Relaxed structures: P4/mmm MnPd(001) on P4/mmm TiAlN2(001) [rock salt (100)]

1 cell of MnPd(001) on 2 of TiAlN2(001), with [1-10] along [110]; the film is strained by +2.9% and +2.9% in the plane and −3.2% along its normal. The learned potential PET-MAD placed the film on the substrate, for up to three pairs of terminations. DFT then relaxed up to 6 Å on each side of the interface, with the rest of the substrate held and the rest of the film rigid, and the same atoms of each slab alone.

The interface (6 Al, 8 Mn, 12 N, 8 Pd and 6 Ti atoms), relaxed in r2SCAN+rVV10:
40
Lattice="2.9234 2.9234 0 -2.9234 2.9234 0 0 0 38.4" pbc="T T F"
N 1.457 1.462 6.888
N 1.457 4.386 6.888
Al 0 0.002 6.974
Al 0 2.926 6.974
Ti -1.462 1.462 9.046
Ti 1.461 1.462 9.046
N -0.001 2.923 9.052
N 2.923 2.923 9.052
Al 0 0 11.13
N -1.462 1.462 11.13
N 1.462 1.462 11.13
Al 0 2.923 11.13
N 0 0 13.206
Ti -1.461 1.462 13.229
Ti 1.462 1.462 13.229
N 0 2.923 13.206
N -1.461 1.461 15.307
N -1.461 4.385 15.307
Al -2.922 2.923 15.351
Al 0.001 2.923 15.351
N -2.922 2.923 17.327
N 0.001 2.923 17.327
Ti -1.46 1.461 17.478
Ti -1.46 4.385 17.478
Mn -2.922 2.923 19.416
Mn 0.001 2.923 19.416
Pd -1.46 1.462 21.112
Pd -1.46 4.385 21.112
Mn -2.922 2.923 22.85
Mn 0.002 2.923 22.85
Pd -1.46 1.462 24.601
Pd -1.46 4.385 24.601
Mn -2.922 2.923 26.344
Mn 0.002 2.923 26.344
Pd -1.46 1.462 28.087
Pd -1.46 4.385 28.087
Mn -2.922 2.923 29.829
Mn 0.002 2.923 29.829
Pd -1.46 1.462 31.572
Pd -1.46 4.385 31.572

The strained slab of P4/mmm MnPd(001) alone (8 Mn and 8 Pd atoms), relaxed in r2SCAN+rVV10:
16
Lattice="2.9234 2.9234 0 -2.9234 2.9234 0 0 0 25.6" pbc="T T F"
Mn -2.921 2.923 6.663
Mn 0.002 2.923 6.663
Pd -1.46 1.461 8.391
Pd -1.46 4.385 8.391
Mn -2.921 2.923 10.183
Mn 0.002 2.923 10.183
Pd -1.46 1.462 11.929
Pd -1.46 4.385 11.929
Mn -2.921 2.923 13.671
Mn 0.002 2.923 13.671
Pd -1.46 1.462 15.414
Pd -1.46 4.385 15.414
Mn -2.921 2.923 17.157
Mn 0.002 2.923 17.157
Pd -1.46 1.462 18.9
Pd -1.46 4.385 18.9

The interface (6 Al, 8 Mn, 12 N, 8 Pd and 6 Ti atoms), relaxed in r2SCAN+rVV10:
40
Lattice="2.9234 2.9234 0 -2.9234 2.9234 0 0 0 38.4" pbc="T T F"
N -0.005 2.923 6.931
N 2.918 2.923 6.931
Ti 1.457 1.46 6.981
Ti 1.457 4.384 6.981
Al 0 0 8.988
N 1.46 1.462 8.988
Al 0 2.924 8.988
N 1.46 4.385 8.988
N 0 0 11.068
Ti -1.462 1.462 11.068
Ti 1.462 1.462 11.068
N 0 2.923 11.068
N -1.461 1.461 13.151
Al -2.923 2.923 13.174
Al 0.001 2.923 13.174
N -1.461 4.385 13.151
N -2.922 2.923 15.232
N 0.001 2.923 15.232
Ti -1.46 1.461 15.26
Ti -1.46 4.384 15.26
N -1.46 1.461 17.328
N -1.46 4.384 17.328
Al -2.921 2.922 17.37
Al 0.002 2.922 17.37
Mn -1.459 1.46 19.405
Mn -1.459 4.384 19.405
Pd -2.921 2.922 21.101
Pd 0.003 2.922 21.101
Mn -1.459 1.46 22.842
Mn -1.459 4.384 22.842
Pd -2.921 2.922 24.587
Pd 0.003 2.922 24.587
Mn -1.459 1.46 26.33
Mn -1.459 4.384 26.33
Pd -2.921 2.922 28.072
Pd 0.003 2.922 28.072
Mn -1.459 1.46 29.815
Mn -1.459 4.384 29.815
Pd -2.921 2.922 31.558
Pd 0.003 2.922 31.558
